Relaxed structures from a DFT study of B2 adsorbed on Co/Si-terminated CoSi(100)

They can include metastable forms and reference structures, such as a clean host or a free molecule. Learned potentials proposed many of the starting structures, and made any amorphous part.

A slab (B2Co48Si48), relaxed in rev-vdW-DF2 with the first 48 atoms held:
98
Lattice="12.4992 0 0 -3.1248 9.3744 0 0 0 22.5" pbc="T T F"
Co 0 2.219 6
Co 6.25 2.219 6
Co 3.125 5.344 6
Co 9.374 5.344 6
Co 0 8.469 6
Co 6.25 8.469 6
Si 0.983 0 6.055
Si 7.232 0 6.055
Si 4.107 3.125 6.055
Si 10.357 3.125 6.055
Si 0.983 6.25 6.055
Si 7.232 6.25 6.055
Si 4.687 0.58 6.874
Si 10.937 0.58 6.874
Co 2.468 1.562 6.929
Co 8.718 1.562 6.929
Si 1.562 3.704 6.874
Si 7.812 3.704 6.874
Co -0.657 4.687 6.929
Co 5.593 4.687 6.929
Si -1.562 6.829 6.874
Si 4.687 6.829 6.874
Co 2.468 7.812 6.929
Co 8.718 7.812 6.929
Co 4.687 2.468 8.21
Co 10.937 2.468 8.21
Co 1.562 5.593 8.21
Co 7.812 5.593 8.21
Co -1.562 8.718 8.21
Co 4.687 8.718 8.21
Si 0.58 1.562 8.264
Si 6.829 1.562 8.264
Si 3.704 4.687 8.264
Si 9.954 4.687 8.264
Si 0.58 7.812 8.264
Si 6.829 7.812 8.264
Co 5.344 0 9.139
Co 11.594 0 9.139
Si 3.125 0.983 9.084
Si 9.374 0.983 9.084
Co 2.219 3.125 9.139
Co 8.469 3.125 9.139
Si 0 4.107 9.084
Si 6.25 4.107 9.084
Co -0.906 6.25 9.139
Co 5.344 6.25 9.139
Si 3.125 7.232 9.084
Si 9.374 7.232 9.084
Co 0.013 2.216 10.431
Co 6.271 2.22 10.434
Co 3.131 5.339 10.426
Co 9.379 5.341 10.426
Co -0.001 8.464 10.415
Co 6.266 8.467 10.414
Si 0.986 0.005 10.503
Si 4.119 3.132 10.514
Si 10.355 3.131 10.492
Si 0.977 6.238 10.493
Si 7.233 6.253 10.481
Si 4.113 9.368 10.464
Si 4.689 0.569 11.286
Si 10.945 0.58 11.301
Co 2.504 1.537 11.321
Co 8.752 1.551 11.288
Si 1.574 3.688 11.307
Co -0.646 4.658 11.31
Co 5.601 4.685 11.341
Si -1.563 6.819 11.305
Si 4.671 6.825 11.286
Co 2.461 7.784 11.306
Co 8.737 7.794 11.304
Si 7.79 3.704 11.354
Co 10.968 2.496 12.619
Co 1.609 5.598 12.615
Co 7.864 5.657 12.599
Co -1.509 8.743 12.629
Co 4.722 8.737 12.576
Si 6.93 1.463 12.731
Co 4.782 2.447 12.653
Si 0.608 1.56 12.849
Si 9.954 4.652 12.836
Si 0.587 7.761 12.841
Si 6.861 7.844 12.82
Si 3.754 4.688 12.887
Co 2.227 3.068 13.419
Co -0.931 6.18 13.405
Co 5.284 6.345 13.417
Co 2.209 9.269 13.407
Co 8.467 9.336 13.401
Si 3.225 0.947 13.503
Si 9.47 0.946 13.49
Co 8.426 3.044 13.491
Si 0.097 4.063 13.466
Si 3.179 7.204 13.494
Si 9.468 7.201 13.472
Si 6.314 4.415 13.647
B 6.518 2.658 14.39
B 5.612 1.354 14.5

A slab (B2Co48Si48), relaxed in rev-vdW-DF2 with the first 48 atoms held:
98
Lattice="12.4992 0 0 -3.1248 9.3744 0 0 0 22.5" pbc="T T F"
Co 0 2.219 6
Co 6.25 2.219 6
Co 3.125 5.344 6
Co 9.374 5.344 6
Co 0 8.469 6
Co 6.25 8.469 6
Si 0.983 0 6.055
Si 7.232 0 6.055
Si 4.107 3.125 6.055
Si 10.357 3.125 6.055
Si 0.983 6.25 6.055
Si 7.232 6.25 6.055
Si 4.687 0.58 6.874
Si 10.937 0.58 6.874
Co 2.468 1.562 6.929
Co 8.718 1.562 6.929
Si 1.562 3.704 6.874
Si 7.812 3.704 6.874
Co -0.657 4.687 6.929
Co 5.593 4.687 6.929
Si -1.562 6.829 6.874
Si 4.687 6.829 6.874
Co 2.468 7.812 6.929
Co 8.718 7.812 6.929
Co 4.687 2.468 8.21
Co 10.937 2.468 8.21
Co 1.562 5.593 8.21
Co 7.812 5.593 8.21
Co -1.562 8.718 8.21
Co 4.687 8.718 8.21
Si 0.58 1.562 8.264
Si 6.829 1.562 8.264
Si 3.704 4.687 8.264
Si 9.954 4.687 8.264
Si 0.58 7.812 8.264
Si 6.829 7.812 8.264
Co 5.344 0 9.139
Co 11.594 0 9.139
Si 3.125 0.983 9.084
Si 9.374 0.983 9.084
Co 2.219 3.125 9.139
Co 8.469 3.125 9.139
Si 0 4.107 9.084
Si 6.25 4.107 9.084
Co -0.906 6.25 9.139
Co 5.344 6.25 9.139
Si 3.125 7.232 9.084
Si 9.374 7.232 9.084
Co 3.088 5.352 10.346
Co -0.003 2.215 10.422
Co 6.279 2.194 10.433
Si 4.147 3.049 10.436
Co 9.389 5.334 10.431
Co 0.009 8.474 10.438
Co 6.251 8.458 10.426
Si 0.976 0.009 10.515
Si 10.358 3.122 10.51
Si 7.24 6.248 10.5
Si 0.961 6.269 10.514
Si 4.105 9.363 10.507
Si 4.678 0.576 11.329
Si 10.941 0.557 11.31
Co 8.743 1.519 11.321
Co 2.471 1.566 11.328
Si 1.516 3.678 11.316
Si 7.842 3.682 11.311
Co -0.629 4.664 11.335
Co 5.685 4.657 11.269
Si -1.569 6.827 11.311
Si 4.682 6.824 11.307
Co 2.472 7.797 11.333
Co 8.717 7.776 11.322
Si 3.688 4.61 12.306
Co 4.753 2.528 12.646
Co 11.006 2.477 12.63
Co 7.839 5.589 12.642
Co 4.708 8.699 12.638
Co -1.525 8.754 12.63
Co 1.611 5.604 12.669
Si 6.879 1.531 12.86
Si 9.978 4.668 12.858
Si 6.814 7.729 12.914
Si 0.597 7.824 12.881
Si 0.666 1.59 12.951
Co 5.294 0.015 13.447
Co 8.478 3.05 13.416
Co -0.927 6.208 13.417
Co 8.456 9.318 13.397
Si 9.474 0.914 13.472
Si 3.188 0.995 13.523
Co 2.318 3.215 13.505
Si 0.085 4.081 13.524
Co 5.187 6.077 13.462
Si 9.457 7.195 13.476
Si 6.379 4.016 13.577
Si 3.113 7.312 13.595
B 3.25 5.339 14.143
B 4.386 4.14 14.165

A slab (B2Co48Si48), relaxed in rev-vdW-DF2 with the first 48 atoms held:
98
Lattice="12.4992 0 0 -3.1248 9.3744 0 0 0 22.5" pbc="T T F"
Co 0 2.219 6
Co 6.25 2.219 6
Co 3.125 5.344 6
Co 9.374 5.344 6
Co 0 8.469 6
Co 6.25 8.469 6
Si 0.983 0 6.055
Si 7.232 0 6.055
Si 4.107 3.125 6.055
Si 10.357 3.125 6.055
Si 0.983 6.25 6.055
Si 7.232 6.25 6.055
Si 4.687 0.58 6.874
Si 10.937 0.58 6.874
Co 2.468 1.562 6.929
Co 8.718 1.562 6.929
Si 1.562 3.704 6.874
Si 7.812 3.704 6.874
Co -0.657 4.687 6.929
Co 5.593 4.687 6.929
Si -1.562 6.829 6.874
Si 4.687 6.829 6.874
Co 2.468 7.812 6.929
Co 8.718 7.812 6.929
Co 4.687 2.468 8.21
Co 10.937 2.468 8.21
Co 1.562 5.593 8.21
Co 7.812 5.593 8.21
Co -1.562 8.718 8.21
Co 4.687 8.718 8.21
Si 0.58 1.562 8.264
Si 6.829 1.562 8.264
Si 3.704 4.687 8.264
Si 9.954 4.687 8.264
Si 0.58 7.812 8.264
Si 6.829 7.812 8.264
Co 5.344 0 9.139
Co 11.594 0 9.139
Si 3.125 0.983 9.084
Si 9.374 0.983 9.084
Co 2.219 3.125 9.139
Co 8.469 3.125 9.139
Si 0 4.107 9.084
Si 6.25 4.107 9.084
Co -0.906 6.25 9.139
Co 5.344 6.25 9.139
Si 3.125 7.232 9.084
Si 9.374 7.232 9.084
Co 0.028 2.217 10.418
Co 6.243 2.207 10.406
Co 3.139 5.343 10.415
Co 9.378 5.336 10.428
Co 0.005 8.453 10.423
Co 6.265 8.481 10.433
Si 7.24 0.006 10.499
Si 4.105 3.123 10.491
Si 10.37 3.126 10.498
Si 0.981 6.24 10.498
Si 7.229 6.27 10.483
Si -2.144 9.367 10.497
Si 4.691 0.555 11.297
Si 10.933 0.588 11.323
Co 2.496 1.517 11.301
Co 8.736 1.558 11.338
Si 1.577 3.688 11.3
Si 7.775 3.706 11.272
Co -0.626 4.66 11.344
Co 5.592 4.682 11.288
Si -1.549 6.807 11.318
Si 4.688 6.841 11.3
Co 2.481 7.782 11.308
Co 8.73 7.808 11.307
Co 4.739 2.48 12.601
Co 11.074 2.514 12.617
Co 1.645 5.615 12.607
Co 7.802 5.638 12.6
Co -1.527 8.7 12.62
Co 4.747 8.76 12.628
Si 0.666 1.539 12.849
Si 6.829 1.498 12.797
Si 3.766 4.688 12.838
Si 9.862 4.739 12.77
Si 0.586 7.743 12.867
Si 6.869 7.832 12.86
Co 2.31 3.047 13.389
Co 8.302 3.106 13.414
Co 5.333 6.242 13.408
Co 2.196 9.295 13.409
Co 8.454 9.366 13.434
Si 3.231 0.905 13.455
Si 6.259 4.125 13.489
Co -0.999 6.128 13.504
Si 3.229 7.207 13.474
Si 9.404 7.226 13.497
Si 9.496 1.064 13.587
Si 0.341 4.077 13.614
B 10.008 3.06 14.306
B 11.064 4.278 14.417

A slab (B2Co48Si48), relaxed in rev-vdW-DF2 with the first 48 atoms held:
98
Lattice="12.4992 0 0 -3.1248 9.3744 0 0 0 22.5" pbc="T T F"
Co 0 2.219 6
Co 6.25 2.219 6
Co 3.125 5.344 6
Co 9.374 5.344 6
Co 0 8.469 6
Co 6.25 8.469 6
Si 0.983 0 6.055
Si 7.232 0 6.055
Si 4.107 3.125 6.055
Si 10.357 3.125 6.055
Si 0.983 6.25 6.055
Si 7.232 6.25 6.055
Si 4.687 0.58 6.874
Si 10.937 0.58 6.874
Co 2.468 1.562 6.929
Co 8.718 1.562 6.929
Si 1.562 3.704 6.874
Si 7.812 3.704 6.874
Co -0.657 4.687 6.929
Co 5.593 4.687 6.929
Si -1.562 6.829 6.874
Si 4.687 6.829 6.874
Co 2.468 7.812 6.929
Co 8.718 7.812 6.929
Co 4.687 2.468 8.21
Co 10.937 2.468 8.21
Co 1.562 5.593 8.21
Co 7.812 5.593 8.21
Co -1.562 8.718 8.21
Co 4.687 8.718 8.21
Si 0.58 1.562 8.264
Si 6.829 1.562 8.264
Si 3.704 4.687 8.264
Si 9.954 4.687 8.264
Si 0.58 7.812 8.264
Si 6.829 7.812 8.264
Co 5.344 0 9.139
Co 11.594 0 9.139
Si 3.125 0.983 9.084
Si 9.374 0.983 9.084
Co 2.219 3.125 9.139
Co 8.469 3.125 9.139
Si 0 4.107 9.084
Si 6.25 4.107 9.084
Co -0.906 6.25 9.139
Co 5.344 6.25 9.139
Si 3.125 7.232 9.084
Si 9.374 7.232 9.084
Co 0.005 2.218 10.424
Co 6.263 2.207 10.43
Co 3.157 5.338 10.412
Co 9.388 5.34 10.43
Co 0.003 8.477 10.415
Co 6.256 8.462 10.429
Si 0.972 0.018 10.477
Si 4.113 3.124 10.489
Si 10.354 3.131 10.504
Si 7.234 6.245 10.499
Si 0.995 6.253 10.47
Si 4.105 9.366 10.501
Si 4.71 0.584 11.314
Si 10.937 0.566 11.304
Co 8.728 1.532 11.317
Co 2.473 1.563 11.318
Si 1.564 3.682 11.296
Si 7.822 3.691 11.304
Co 5.63 4.657 11.304
Si -1.557 6.819 11.305
Si 4.688 6.818 11.309
Co 2.487 7.791 11.315
Co 8.731 7.785 11.314
Co -0.644 4.682 11.353
Co 1.678 5.584 12.548
Co 4.709 2.477 12.616
Co 10.95 2.472 12.627
Co 7.877 5.613 12.625
Co 4.71 8.735 12.632
Co -1.58 8.76 12.588
Si 0.511 7.998 12.681
Si 3.779 4.663 12.827
Si 6.849 7.798 12.836
Si 0.613 1.536 12.862
Si 6.826 1.516 12.857
Si 10.003 4.702 12.878
Co 8.446 3.07 13.402
Co 5.354 6.192 13.41
Co 8.444 9.316 13.414
Si 9.444 0.928 13.473
Si 3.147 1.021 13.528
Co 2.178 3.142 13.451
Si -0.019 3.914 13.502
Si 6.344 4.061 13.47
Co -0.758 6.285 13.466
Si 9.471 7.203 13.481
Co 2.138 9.278 13.51
Si 3.278 7.184 13.582
B 1.327 6.917 14.209
B 0.84 5.389 14.408

A slab (B2Co48Si48), relaxed in rev-vdW-DF2 with the first 48 atoms held:
98
Lattice="12.4992 0 0 -3.1248 9.3744 0 0 0 22.5" pbc="T T F"
Co 0 2.219 6
Co 6.25 2.219 6
Co 3.125 5.344 6
Co 9.374 5.344 6
Co 0 8.469 6
Co 6.25 8.469 6
Si 0.983 0 6.055
Si 7.232 0 6.055
Si 4.107 3.125 6.055
Si 10.357 3.125 6.055
Si 0.983 6.25 6.055
Si 7.232 6.25 6.055
Si 4.687 0.58 6.874
Si 10.937 0.58 6.874
Co 2.468 1.562 6.929
Co 8.718 1.562 6.929
Si 1.562 3.704 6.874
Si 7.812 3.704 6.874
Co -0.657 4.687 6.929
Co 5.593 4.687 6.929
Si -1.562 6.829 6.874
Si 4.687 6.829 6.874
Co 2.468 7.812 6.929
Co 8.718 7.812 6.929
Co 4.687 2.468 8.21
Co 10.937 2.468 8.21
Co 1.562 5.593 8.21
Co 7.812 5.593 8.21
Co -1.562 8.718 8.21
Co 4.687 8.718 8.21
Si 0.58 1.562 8.264
Si 6.829 1.562 8.264
Si 3.704 4.687 8.264
Si 9.954 4.687 8.264
Si 0.58 7.812 8.264
Si 6.829 7.812 8.264
Co 5.344 0 9.139
Co 11.594 0 9.139
Si 3.125 0.983 9.084
Si 9.374 0.983 9.084
Co 2.219 3.125 9.139
Co 8.469 3.125 9.139
Si 0 4.107 9.084
Si 6.25 4.107 9.084
Co -0.906 6.25 9.139
Co 5.344 6.25 9.139
Si 3.125 7.232 9.084
Si 9.374 7.232 9.084
Co 0.002 2.227 10.415
Co 6.256 2.212 10.429
Co 3.139 5.332 10.43
Co 9.38 5.343 10.424
Co 0.032 8.463 10.412
Co 6.263 8.465 10.43
Si 0.995 0.003 10.47
Si 4.105 3.116 10.501
Si 10.347 3.143 10.476
Si 0.989 6.249 10.489
Si 7.229 6.256 10.504
Si 4.109 9.37 10.499
Si 4.688 0.568 11.309
Si 10.942 0.569 11.305
Co 2.487 1.541 11.315
Co 8.731 1.535 11.314
Si 1.586 3.708 11.314
Si 7.812 3.691 11.304
Co -0.651 4.688 11.317
Co 5.604 4.657 11.317
Si -1.561 6.807 11.296
Si 4.697 6.815 11.304
Co 2.505 7.782 11.305
Co 8.731 7.807 11.352
Co -1.445 8.709 12.549
Co 4.71 2.486 12.633
Co 10.918 2.511 12.588
Co 1.585 5.601 12.616
Co 7.826 5.597 12.628
Co 4.753 8.738 12.625
Si 0.51 1.751 12.681
Si 6.85 1.549 12.836
Si 0.655 7.787 12.827
Si 3.702 4.64 12.858
Si 9.987 4.661 12.861
Si 6.878 7.828 12.877
Co 8.443 3.067 13.415
Co 5.321 6.195 13.402
Co 2.23 9.316 13.41
Co 11.74 0.037 13.467
Si 9.47 0.954 13.482
Co 2.138 3.026 13.511
Si 0.022 4.146 13.528
Si 6.319 4.054 13.474
Co -0.946 6.266 13.451
Si 9.357 7.041 13.501
Si 3.22 7.185 13.47
Si 3.279 0.935 13.582
B 1.328 0.671 14.206
B -2.285 8.517 14.406

A slab (B2Co48Si48), relaxed in rev-vdW-DF2 with the first 48 atoms held:
98
Lattice="12.4992 0 0 -3.1248 9.3744 0 0 0 22.5" pbc="T T F"
Co 0 2.219 6
Co 6.25 2.219 6
Co 3.125 5.344 6
Co 9.374 5.344 6
Co 0 8.469 6
Co 6.25 8.469 6
Si 0.983 0 6.055
Si 7.232 0 6.055
Si 4.107 3.125 6.055
Si 10.357 3.125 6.055
Si 0.983 6.25 6.055
Si 7.232 6.25 6.055
Si 4.687 0.58 6.874
Si 10.937 0.58 6.874
Co 2.468 1.562 6.929
Co 8.718 1.562 6.929
Si 1.562 3.704 6.874
Si 7.812 3.704 6.874
Co -0.657 4.687 6.929
Co 5.593 4.687 6.929
Si -1.562 6.829 6.874
Si 4.687 6.829 6.874
Co 2.468 7.812 6.929
Co 8.718 7.812 6.929
Co 4.687 2.468 8.21
Co 10.937 2.468 8.21
Co 1.562 5.593 8.21
Co 7.812 5.593 8.21
Co -1.562 8.718 8.21
Co 4.687 8.718 8.21
Si 0.58 1.562 8.264
Si 6.829 1.562 8.264
Si 3.704 4.687 8.264
Si 9.954 4.687 8.264
Si 0.58 7.812 8.264
Si 6.829 7.812 8.264
Co 5.344 0 9.139
Co 11.594 0 9.139
Si 3.125 0.983 9.084
Si 9.374 0.983 9.084
Co 2.219 3.125 9.139
Co 8.469 3.125 9.139
Si 0 4.107 9.084
Si 6.25 4.107 9.084
Co -0.906 6.25 9.139
Co 5.344 6.25 9.139
Si 3.125 7.232 9.084
Si 9.374 7.232 9.084
Co 0.018 2.208 10.433
Co 6.252 2.217 10.424
Co 3.139 5.341 10.421
Co 9.379 5.329 10.434
Co 0.017 8.463 10.415
Co 6.26 8.473 10.423
Si 7.233 0.013 10.489
Si 4.099 3.136 10.496
Si 10.367 3.124 10.506
Si 0.985 6.242 10.489
Si 7.227 6.258 10.486
Si -2.129 9.36 10.472
Si 4.689 0.578 11.3
Si 10.942 0.572 11.305
Co 2.489 1.546 11.304
Co 8.755 1.548 11.311
Si 1.546 3.699 11.349
Si 7.798 3.69 11.301
Co -0.64 4.68 11.341
Co 5.609 4.668 11.308
Si -1.555 6.821 11.285
Si 4.685 6.825 11.299
Co 2.48 7.798 11.298
Co 8.731 7.797 11.297
Co 4.71 2.495 12.618
Co 1.646 5.65 12.607
Co 7.815 5.632 12.613
Co -1.508 8.698 12.606
Co 4.729 8.753 12.595
Co 11.032 2.483 12.685
Si 0.683 1.394 12.769
Si 6.852 1.561 12.836
Si 9.866 4.758 12.787
Si 0.617 7.828 12.841
Si 6.848 7.808 12.837
Si 3.745 4.668 12.853
Co 8.44 3.081 13.405
Co -0.893 6.22 13.438
Co 5.326 6.215 13.404
Co 2.214 9.338 13.4
Co 8.43 9.319 13.427
Si 3.225 0.95 13.501
Si 9.444 0.943 13.474
Co 2.183 3.091 13.486
Si 6.316 4.083 13.487
B -0.839 4.272 13.484
Si 3.231 7.218 13.468
Si 9.444 7.219 13.483
B 0.225 3.066 13.719
Si 0.815 4.834 14.57
